Relaxed structures: P63/mmc Ru(10-11) on Pm-3m TlCl(110)

6 cells of Ru(10-11) on 4 of TlCl(110), with [1-10-1] along [1-11]; the film is strained by +4.0% and −0.5% in the plane and −1.0% along its normal. The learned potential PET-MAD placed the film on the substrate, for up to three pairs of terminations. DFT then relaxed up to 6 Å on each side of the interface, with the rest of the substrate held and the rest of the film rigid, and the same atoms of each slab alone.

The interface (Cl28Ru72Tl28), relaxed in r2SCAN+rVV10:
128
Lattice="3.7962 5.3686 0 -11.3886 5.3686 0 0 0 43.2" pbc="T T F"
Tl -7.603 5.367 7.118
Tl -3.807 5.367 7.118
Tl -0.011 5.367 7.118
Tl 3.785 5.367 7.118
Cl -5.704 2.689 7.186
Cl -1.908 2.689 7.186
Cl 1.888 2.689 7.186
Cl -5.704 8.058 7.186
Cl -9.493 5.369 9.746
Cl -5.697 5.369 9.746
Cl -1.9 5.369 9.746
Cl 1.896 5.369 9.746
Tl -3.793 2.684 9.801
Tl 0.003 2.684 9.801
Tl -7.589 8.053 9.801
Tl -3.793 8.053 9.801
Tl 0 0 12.552
Cl -5.694 2.684 12.552
Cl -1.898 2.684 12.552
Cl 1.898 2.684 12.552
Tl -7.592 5.369 12.552
Tl -3.796 5.369 12.552
Tl 0 5.369 12.552
Cl -5.694 8.053 12.552
Tl -3.796 2.684 15.236
Tl 0 2.684 15.236
Cl -9.491 5.369 15.236
Cl -5.694 5.369 15.236
Cl -1.898 5.369 15.236
Cl 1.898 5.369 15.236
Tl -7.592 8.053 15.236
Tl -3.796 8.053 15.236
Tl 0 0 17.921
Cl -5.694 2.684 17.921
Cl -1.898 2.684 17.921
Cl 1.898 2.684 17.921
Tl -7.592 5.369 17.921
Tl -3.796 5.369 17.921
Tl 0 5.369 17.921
Cl -5.694 8.053 17.921
Cl -5.658 5.322 20.549
Cl -9.501 5.442 20.489
Cl -1.914 5.422 20.477
Tl -7.596 8.026 20.478
Tl -3.79 8.196 20.516
Tl -3.809 2.571 20.637
Tl -0.04 2.633 20.644
Cl 1.842 5.349 20.615
Tl -3.449 5.786 23.235
Cl -4.998 8.852 23.345
Tl -7.869 9.846 23.421
Tl -6.923 6.143 23.457
Tl -0.47 4.566 23.631
Cl -9.925 7.244 23.662
Cl -5.439 2.995 23.782
Cl -2.177 1.937 23.889
Ru -3.836 3.383 25.747
Ru -5.098 8.697 25.746
Ru 1.294 3.327 25.755
Ru -9.509 6.043 25.79
Ru 0.651 6.042 25.802
Ru -4.464 6.051 25.823
Ru -1.32 2.595 26.071
Ru -7.021 5.29 26.129
Ru -1.967 5.285 26.071
Ru 3.136 5.267 26.13
Ru -2.581 7.948 26.054
Ru -7.598 7.964 26.117
Ru 0.507 1.73 27.715
Ru -5.17 4.371 27.707
Ru -0.126 4.374 27.666
Ru -5.814 7.089 27.735
Ru -0.754 7.083 27.698
Ru -6.426 9.769 27.705
Ru -7.733 3.659 28.032
Ru -2.681 3.677 28.039
Ru -2.033 0.993 28.069
Ru 2.385 3.669 28.051
Ru -8.371 6.342 28.063
Ru -3.307 6.362 28.055
Ru -1.569 5.423 29.75
Ru -0.936 2.731 29.766
Ru -6.623 5.417 29.766
Ru 3.489 5.414 29.757
Ru -7.262 8.094 29.776
Ru -2.2 8.098 29.766
Ru -3.488 2.008 30.096
Ru -9.182 4.688 30.101
Ru -4.117 4.687 30.102
Ru 0.938 4.69 30.09
Ru -9.816 7.378 30.109
Ru -4.748 7.38 30.106
Ru -1.71 1.088 31.765
Ru -7.405 3.772 31.765
Ru -2.343 3.772 31.765
Ru -8.037 6.457 31.765
Ru -2.976 6.457 31.765
Ru -8.67 9.141 31.765
Ru -4.899 3.048 32.108
Ru 0.162 3.048 32.108
Ru -10.594 5.732 32.108
Ru -5.532 5.732 32.108
Ru -0.47 5.732 32.108
Ru -6.165 8.416 32.108
Ru -3.142 2.124 33.831
Ru -8.837 4.808 33.831
Ru -3.775 4.808 33.831
Ru 1.287 4.808 33.831
Ru -9.469 7.492 33.831
Ru -4.408 7.492 33.831
Ru -0.636 1.387 34.149
Ru -6.33 4.072 34.149
Ru -1.268 4.072 34.149
Ru -6.963 6.756 34.149
Ru -1.901 6.756 34.149
Ru -7.595 9.44 34.149
Ru -4.49 3.197 35.784
Ru 0.571 3.197 35.784
Ru -10.185 5.881 35.784
Ru -5.123 5.881 35.784
Ru -0.061 5.881 35.784
Ru -5.756 8.566 35.784
Ru -2.028 2.433 36.075
Ru -7.722 5.117 36.075
Ru -2.661 5.117 36.075
Ru 2.401 5.117 36.075
Ru -8.355 7.802 36.075
Ru -3.294 7.802 36.075

The strained slab of P63/mmc Ru(10-11) alone (Ru72), relaxed in r2SCAN+rVV10:
72
Lattice="3.7962 5.3686 0 -11.3886 5.3686 0 0 0 24" pbc="T T F"
Ru -3.767 3.389 6.871
Ru 1.294 3.389 6.871
Ru -9.462 6.073 6.871
Ru -4.4 6.073 6.871
Ru 0.662 6.074 6.871
Ru -5.033 8.758 6.871
Ru -1.311 2.61 7.155
Ru -7.006 5.294 7.155
Ru -1.944 5.295 7.155
Ru 3.118 5.294 7.155
Ru -7.638 7.979 7.155
Ru -2.577 7.979 7.155
Ru 0.519 1.744 8.773
Ru -5.175 4.429 8.773
Ru -0.113 4.429 8.773
Ru -5.808 7.113 8.773
Ru -0.746 7.113 8.773
Ru -6.441 9.798 8.773
Ru -2.044 1.005 9.103
Ru -7.738 3.69 9.104
Ru -2.676 3.69 9.103
Ru 2.385 3.689 9.104
Ru -8.371 6.374 9.103
Ru -3.309 6.374 9.104
Ru -0.92 2.759 10.826
Ru -6.614 5.443 10.826
Ru -1.553 5.443 10.826
Ru 3.509 5.443 10.827
Ru -7.247 8.127 10.826
Ru -2.185 8.127 10.826
Ru -3.472 2.035 11.169
Ru -9.166 4.719 11.169
Ru -4.105 4.719 11.169
Ru 0.957 4.719 11.169
Ru -9.799 7.403 11.169
Ru -4.737 7.403 11.169
Ru -1.696 1.117 12.828
Ru -7.39 3.801 12.828
Ru -2.328 3.801 12.828
Ru -8.023 6.486 12.828
Ru -2.961 6.486 12.828
Ru -8.655 9.17 12.828
Ru -4.884 3.076 13.171
Ru 0.177 3.076 13.171
Ru -10.579 5.761 13.171
Ru -5.517 5.761 13.171
Ru -0.456 5.761 13.171
Ru -6.15 8.445 13.171
Ru -3.127 2.153 14.895
Ru -8.822 4.837 14.895
Ru -3.76 4.837 14.895
Ru 1.301 4.837 14.895
Ru -9.455 7.521 14.895
Ru -4.393 7.521 14.895
Ru -0.621 1.416 15.212
Ru -6.315 4.101 15.212
Ru -1.254 4.101 15.212
Ru -6.948 6.785 15.212
Ru -1.886 6.785 15.212
Ru -7.581 9.469 15.212
Ru -4.476 3.226 16.848
Ru 0.586 3.226 16.848
Ru -10.17 5.91 16.848
Ru -5.108 5.91 16.848
Ru -0.047 5.91 16.848
Ru -5.741 8.595 16.848
Ru -2.013 2.462 17.139
Ru -7.708 5.146 17.139
Ru -2.646 5.146 17.139
Ru 2.416 5.146 17.139
Ru -8.34 7.83 17.139
Ru -3.279 7.83 17.139
